Relaxed surfaces of BeTe (F-43m)

Miller indices refer to the conventional cell with roughly a = 5.6 Å. A slab's termination, or an adsorbate's site, needn't be the most stable one. Unless it was free, the lattice is the bulk crystal's, which may come from another functional.

A (110) slab (5 Be and 5 Te atoms), relaxed in r2SCAN+rVV10:
10
Lattice="3.9862 0 0 0 5.6374 0 0 0 22.2325" pbc="T T F"
Te 1.993 1.418 6.975
Be 0 0.295 7.594
Be 1.993 2.707 9.064
Te 0 4.122 9.125
Te 1.993 1.33 11.116
Be 0 5.545 11.116
Te 0 4.122 13.108
Be 1.993 2.707 13.168
Be 0 0.295 14.638
Te 1.993 1.418 15.257

A (110) slab with CO added as an adsorbate (10 Be, 1 C, 1 O and 10 Te atoms), relaxed in r2SCAN+rVV10 with the first 12 atoms held:
22
Lattice="3.9862 5.6374 0 -3.9862 5.6374 0 0 0 22.2325" pbc="T T F"
Te -1.993 7.055 5.725
Te 1.993 7.055 5.725
Be 0 0.295 6.344
Be 0 5.932 6.344
Be -1.993 8.345 7.814
Be 1.993 8.345 7.814
Te 0 4.122 7.875
Te 0 9.759 7.875
Be 0 5.545 9.866
Te -1.993 6.968 9.866
Te 1.993 6.968 9.866
Be 0 11.182 9.866
Te -0.001 4.128 11.842
Be -1.997 8.342 11.906
Be 1.995 8.342 11.906
Te -0.001 9.761 11.866
Be -0.002 0.297 13.406
Be -0.002 5.71 13.666
Te -2.003 7.076 13.998
Te 1.999 7.074 13.998
C -0.007 4.792 15.14
O -0.013 4.286 16.149

A (110) slab with CO added as an adsorbate (10 Be, 1 C, 1 O and 10 Te atoms), relaxed in r2SCAN+rVV10 with the first 12 atoms held:
22
Lattice="3.9862 5.6374 0 -3.9862 5.6374 0 0 0 22.2325" pbc="T T F"
Te -1.993 7.055 5.725
Te 1.993 7.055 5.725
Be 0 0.295 6.344
Be 0 5.932 6.344
Be -1.993 8.345 7.814
Be 1.993 8.345 7.814
Te 0 4.122 7.875
Te 0 9.759 7.875
Be 0 5.545 9.866
Te -1.993 6.968 9.866
Te 1.993 6.968 9.866
Be 0 11.182 9.866
Te -0.001 4.135 11.845
Be -2.002 8.341 11.91
Be 2 8.341 11.909
Te 0 9.753 11.863
Be -0.001 0.287 13.399
Be -0.002 5.705 13.68
Te -1.994 7.049 13.991
Te 1.992 7.048 13.991
O -0.005 4.564 15.116
C -0.012 3.715 15.877

A (110) slab with CO added as an adsorbate (10 Be, 1 C, 1 O and 10 Te atoms), relaxed in r2SCAN+rVV10 with the first 12 atoms held:
22
Lattice="3.9862 5.6374 0 -3.9862 5.6374 0 0 0 22.2325" pbc="T T F"
Te -1.993 7.055 5.725
Te 1.993 7.055 5.725
Be 0 0.295 6.344
Be 0 5.932 6.344
Be -1.993 8.345 7.814
Be 1.993 8.345 7.814
Te 0 4.122 7.875
Te 0 9.759 7.875
Be 0 5.545 9.866
Te -1.993 6.968 9.866
Te 1.993 6.968 9.866
Be 0 11.182 9.866
Te 0 4.123 11.858
Be -1.996 8.344 11.916
Be 1.995 8.343 11.917
Te 0 9.757 11.858
Be 0 0.291 13.389
Be -0.001 5.903 13.426
Te -1.994 7.052 14.001
Te 1.992 7.051 14.001
O -0.001 4.385 15.849
C -0.001 3.496 16.546

A (110) slab (10 Be and 10 Te atoms), relaxed in r2SCAN+rVV10 with the first 12 atoms held:
20
Lattice="3.9862 5.6374 0 -3.9862 5.6374 0 0 0 22.2325" pbc="T T F"
Te -1.993 7.055 5.725
Te 1.993 7.055 5.725
Be 0 0.295 6.344
Be 0 5.932 6.344
Be -1.993 8.345 7.814
Be 1.993 8.345 7.814
Te 0 4.122 7.875
Te 0 9.759 7.875
Be 0 5.545 9.866
Te -1.993 6.968 9.866
Te 1.993 6.968 9.866
Be 0 11.182 9.866
Te 0 4.123 11.859
Be -1.994 8.345 11.915
Be 1.993 8.345 11.915
Te 0 9.759 11.859
Be 0 0.295 13.39
Be 0 5.933 13.389
Te -1.993 7.055 14.006
Te 1.993 7.055 14.006
